Relaxed structures: Fm-3m Pt(111) on P-62m Pt2Ge(11-21)

8 cells of Pt(111) on 1 of Pt2Ge(11-21), with [2-31] along [1-213]; the film is strained by +4.4% and +1.3% in the plane and −3.5% along its normal. The learned potential PET-MAD placed the film on the substrate, for up to three pairs of terminations. DFT then relaxed up to 6 Å on each side of the interface, with the rest of the substrate held and the rest of the film rigid, and the same atoms of each slab alone.

The interface (Ge15Pt78), relaxed in r2SCAN+rVV10:
93
Lattice="7.5916 0 0 1.3085 7.478 0 0 0 38.4" pbc="T T F"
Ge 1.921 6.757 7.389
Pt 3.5 4.883 7.673
Pt 0.481 1.737 7.944
Pt 5.335 2.682 7.949
Pt 7.113 7.304 7.94
Ge 2.77 2.581 8.006
Ge 5.897 5.19 8.004
Pt 2.943 0.032 8.348
Pt 8.377 4.59 8.358
Ge 6.328 1.514 9.825
Pt 1.703 7.021 9.956
Pt 3.732 2.045 10.247
Pt 6.246 4.157 10.248
Pt 3.501 4.861 10.402
Pt 6.491 6.925 10.747
Pt 0.966 2.278 10.754
Ge 0.864 4.939 10.904
Ge 3.903 7.474 10.895
Ge 4.639 3.516 12.187
Pt 6.291 1.548 12.356
Pt 2.122 3.961 12.73
Pt 4.633 6.071 12.73
Pt 1.842 6.843 12.788
Pt 3.5 1.444 13.123
Pt 6.874 4.279 13.123
Ge 6.863 6.881 13.248
Ge 0.89 1.956 13.314
Ge 2.948 5.504 14.619
Pt 4.521 3.502 14.813
Pt 1.683 0.556 15.105
Pt 8.086 6.114 15.167
Pt 6.586 1.476 15.337
Pt 1.698 3.484 15.535
Ge 4.037 1.232 15.602
Pt 5.236 6.195 15.574
Ge 6.771 4.044 15.732
Pt 2.688 5.916 17.13
Ge 7.436 0.313 17.515
Pt 2.258 1.217 17.662
Pt 4.847 3.935 17.66
Pt 5.128 1.173 17.795
Pt 7.53 2.865 17.772
Pt 7.197 5.759 17.766
Ge 2.322 3.668 18.003
Ge 4.858 6.56 18.152
Pt 0.799 4.443 19.954
Pt 2.958 6.262 19.96
Pt 7.957 7.297 19.952
Pt 3.824 0.722 20.096
Pt 1.151 1.61 20.103
Pt 6.105 2.577 20.07
Pt 3.486 3.478 20.091
Pt 5.706 5.344 20.079
Pt 1.349 5.977 22.21
Pt 6.286 6.922 22.249
Pt 2.259 0.36 22.26
Pt 7.162 1.294 22.277
Pt 4.521 2.249 22.297
Pt 1.822 3.199 22.261
Pt 6.754 4.099 22.275
Pt 4.071 5.063 22.276
Pt 0.643 0.028 24.439
Pt 2.874 1.919 24.448
Pt 2.417 4.723 24.438
Pt 7.327 5.65 24.443
Pt 5.559 0.967 24.46
Pt 7.798 2.836 24.458
Pt 5.109 3.791 24.469
Pt 4.639 6.602 24.451
Pt 3.928 0.649 26.622
Pt 1.245 1.584 26.622
Pt 6.154 2.519 26.622
Pt 3.47 3.454 26.622
Pt 0.787 4.388 26.622
Pt 5.695 5.323 26.622
Pt 3.012 6.258 26.622
Pt 7.92 7.193 26.622
Pt 2.307 0.324 28.789
Pt 7.215 1.258 28.789
Pt 4.532 2.193 28.789
Pt 1.849 3.128 28.789
Pt 6.757 4.063 28.789
Pt 4.074 4.997 28.789
Pt 1.391 5.932 28.789
Pt 6.299 6.867 28.789
Pt 5.595 0.933 30.995
Pt 2.912 1.867 30.995
Pt 7.82 2.802 30.995
Pt 5.137 3.737 30.995
Pt 2.454 4.672 30.995
Pt 7.362 5.606 30.995
Pt 4.679 6.541 30.995
Pt 1.995 7.476 30.995

The strained slab of Fm-3m Pt(111) alone (Pt48), relaxed in r2SCAN+rVV10:
48
Lattice="7.5916 0 0 1.3085 7.478 0 0 0 24" pbc="T T F"
Pt 3.907 0.721 6.542
Pt 1.224 1.656 6.543
Pt 6.13 2.59 6.543
Pt 3.449 3.528 6.543
Pt 8.354 4.458 6.543
Pt 5.672 5.394 6.542
Pt 2.992 6.333 6.542
Pt 7.897 7.263 6.543
Pt 2.288 0.385 8.749
Pt 7.195 1.318 8.748
Pt 4.512 2.252 8.749
Pt 1.829 3.188 8.749
Pt 6.736 4.122 8.749
Pt 4.054 5.056 8.749
Pt 1.372 5.992 8.748
Pt 6.279 6.926 8.749
Pt 0.666 0.05 10.917
Pt 5.575 0.984 10.917
Pt 2.891 1.918 10.916
Pt 7.799 2.854 10.917
Pt 5.116 3.788 10.917
Pt 2.432 4.723 10.917
Pt 7.341 5.658 10.917
Pt 4.657 6.593 10.917
Pt 3.953 0.655 13.085
Pt 1.27 1.589 13.085
Pt 6.178 2.524 13.085
Pt 3.495 3.459 13.085
Pt 0.812 4.394 13.085
Pt 5.72 5.328 13.085
Pt 3.037 6.263 13.085
Pt 7.945 7.198 13.085
Pt 2.332 0.329 15.253
Pt 7.24 1.264 15.253
Pt 4.557 2.199 15.253
Pt 1.874 3.133 15.253
Pt 6.782 4.068 15.253
Pt 4.099 5.003 15.253
Pt 1.416 5.938 15.253
Pt 6.324 6.872 15.253
Pt 0.712 0.003 17.458
Pt 5.62 0.938 17.458
Pt 2.937 1.873 17.458
Pt 7.845 2.808 17.458
Pt 5.162 3.742 17.458
Pt 2.479 4.677 17.458
Pt 7.387 5.612 17.458
Pt 4.704 6.547 17.458
